Relaxed crystal structures

BeSb2 (P-3m1), relaxed in r2SCAN:
{"group": "P-3m1", "cell": {"a": 4.195, "c": 10.278}, "sites": [["Sb", "2d", "1/3", "2/3", 0.0749], ["Be", "2d", "1/3", "2/3", 0.3202], ["Sb", "2c", 0, 0, 0.361]]}

CuBeAs (F-43m), relaxed in r2SCAN:
{"group": "F-43m", "cell": {"a": 5.547}, "sites": [["Cu", "4b", 0.5, 0.5, 0.5], ["Be", "4a", 0, 0, 0], ["As", "4c", 0.25, 0.25, 0.25]]}

CuBeAs (P4/nmm), relaxed in r2SCAN:
{"group": "P4/nmm", "origin": 2, "cell": {"a": 3.857, "c": 5.66}, "sites": [["Be", "2a", 0.75, 0.25, 0], ["Cu", "2b", 0.75, 0.25, 0.5], ["As", "2c", 0.25, 0.25, 0.2214]]}

BeZn2As2 (P-4m2), relaxed in r2SCAN:
{"group": "P-4m2", "cell": {"a": 3.963, "c": 5.615}, "sites": [["Be", "1a", 0, 0, 0], ["Zn", "1c", 0.5, 0.5, 0.5], ["Zn", "1d", 0, 0, 0.5], ["As", "2g", 0, 0.5, 0.2179]]}

MgBeZnAs2 (P3m1), relaxed in r2SCAN:
{"group": "P3m1", "cell": {"a": 3.929, "c": 6.577}, "sites": [["Mg", "1a", 0, 0, 0], ["As", "1b", "1/3", "2/3", 0.2515], ["Be", "1c", "2/3", "1/3", 0.3726], ["Zn", "1b", "1/3", "2/3", 0.6237], ["As", "1c", "2/3", "1/3", 0.7524]]}

BeTlSb (P-6m2), relaxed in r2SCAN:
{"group": "P-6m2", "cell": {"a": 4.156, "c": 5.275}, "sites": [["Tl", "1a", 0, 0, 0], ["Be", "1d", "1/3", "2/3", 0.5], ["Sb", "1f", "2/3", "1/3", 0.5]]}
